Relaxed structures: InP/Hg0.375Mg0.625Se on InP(110)

Each layer is strained to the substrate's lattice, and an alloy is one quasirandom cell.

A superlattice of the two layers (Hg12In32Mg20P32Se32), relaxed in r2SCAN:
128
Lattice="8.3226 0 0 0 11.77 0 0 0 34.058" pbc="T T T"
P 6.245 4.397 0.936
P 2.085 10.297 0.947
P 6.239 10.288 0.968
P 2.08 4.521 1.119
In 4.215 5.882 1.116
In 8.269 5.886 1.132
In 4.165 11.723 1.099
In 8.32 11.718 1.086
P 4.167 1.532 3.096
P 8.318 1.526 3.087
In 2.08 2.983 3.139
In 6.244 3.014 3.07
P 4.169 7.436 3.118
P 8.317 7.437 3.134
In 2.081 8.905 3.064
In 6.243 8.917 3.094
In 0.002 0.065 5.18
In 4.16 0.067 5.188
P 2.081 4.474 5.208
P 6.242 4.468 5.176
In 4.164 5.945 5.188
In 8.32 5.946 5.2
P 2.082 10.359 5.172
P 6.242 10.369 5.191
P 0.001 1.537 7.263
P 4.16 1.534 7.276
In 2.081 3.007 7.287
In 6.241 3.007 7.266
P -0.001 7.426 7.273
P 4.161 7.424 7.265
In 2.081 8.899 7.26
In 6.241 8.898 7.267
In 8.321 0.068 9.344
In 4.162 5.955 9.345
In 8.32 5.955 9.35
In 4.161 0.067 9.362
P 2.08 4.487 9.362
P 6.241 4.481 9.354
P 2.079 10.364 9.353
P 6.242 10.365 9.355
P 4.16 1.544 11.442
P 8.321 1.546 11.421
In 2.081 3.014 11.439
In 6.239 3.016 11.443
P 4.161 7.426 11.426
P 8.32 7.42 11.434
In 2.078 8.896 11.438
In 6.241 8.896 11.436
In 0 0.073 13.498
In 4.158 0.107 13.548
P 2.083 4.477 13.533
P 6.234 4.476 13.546
In 4.158 5.946 13.498
In 8.321 5.939 13.508
P 2.086 10.387 13.516
P 6.233 10.395 13.505
P 0 1.568 15.548
P 8.319 7.455 15.545
In 6.233 8.876 15.533
In 2.131 2.944 15.566
In 6.189 2.939 15.582
P 4.161 7.435 15.556
In 2.085 8.876 15.557
P 4.157 1.446 15.699
Hg 8.297 6.036 17.541
Hg 8.307 0.186 17.564
Hg 4.187 6.079 17.602
Se 6.238 4.302 17.843
Se 2.086 4.361 17.777
Se 2.101 10.226 17.826
Se 6.204 10.213 17.8
Mg 4.156 11.754 17.756
Hg 2.095 2.814 19.947
Se 8.318 7.362 19.892
Se 4.261 1.272 19.959
Se 8.248 1.308 20.013
Mg 6.247 2.87 19.976
Se 4.166 7.304 20.005
Mg 2.096 8.779 19.976
Mg 6.227 8.785 19.955
Se 6.165 4.257 22.121
Se 2.132 4.377 22.093
Mg 4.193 5.85 22.098
Hg 8.272 5.883 22.084
Se 2.099 10.205 22.112
Se 6.243 10.178 22.102
Mg 0.002 11.639 22.116
Mg 4.18 11.675 22.117
Se 8.257 1.334 24.211
Hg 2.116 2.842 24.247
Se 4.162 7.314 24.193
Se 4.262 1.271 24.277
Mg 6.238 2.88 24.271
Se 8.316 7.397 24.273
Mg 2.105 8.808 24.264
Mg 6.213 8.807 24.259
Hg 8.293 5.892 26.45
Se 2.15 10.149 26.446
Se 6.129 10.109 26.45
Mg 4.155 11.711 26.449
Se 6.238 4.21 26.45
Se 2.09 4.31 26.455
Hg 4.197 5.927 26.458
Hg 8.285 11.672 26.453
Se 4.262 1.268 28.626
Hg 2.115 2.833 28.646
Mg 6.235 2.88 28.622
Se 8.311 7.411 28.632
Mg 2.101 8.818 28.626
Mg 6.21 8.826 28.646
Se 8.252 1.334 28.702
Se 4.161 7.33 28.723
Se 2.14 4.345 30.821
Se 6.161 4.269 30.768
Mg 4.175 5.848 30.795
Hg 8.3 5.849 30.773
Se 2.09 10.212 30.782
Se 6.241 10.208 30.802
Mg 0.007 11.675 30.813
Mg 4.164 11.694 30.796
Se 4.199 1.383 32.91
Se 8.301 1.393 32.908
Mg 6.248 2.921 32.944
Se 4.165 7.317 32.922
Mg 2.1 8.847 32.949
Se 8.32 7.38 32.998
Mg 6.225 8.852 32.964
Hg 2.093 3.085 33.203
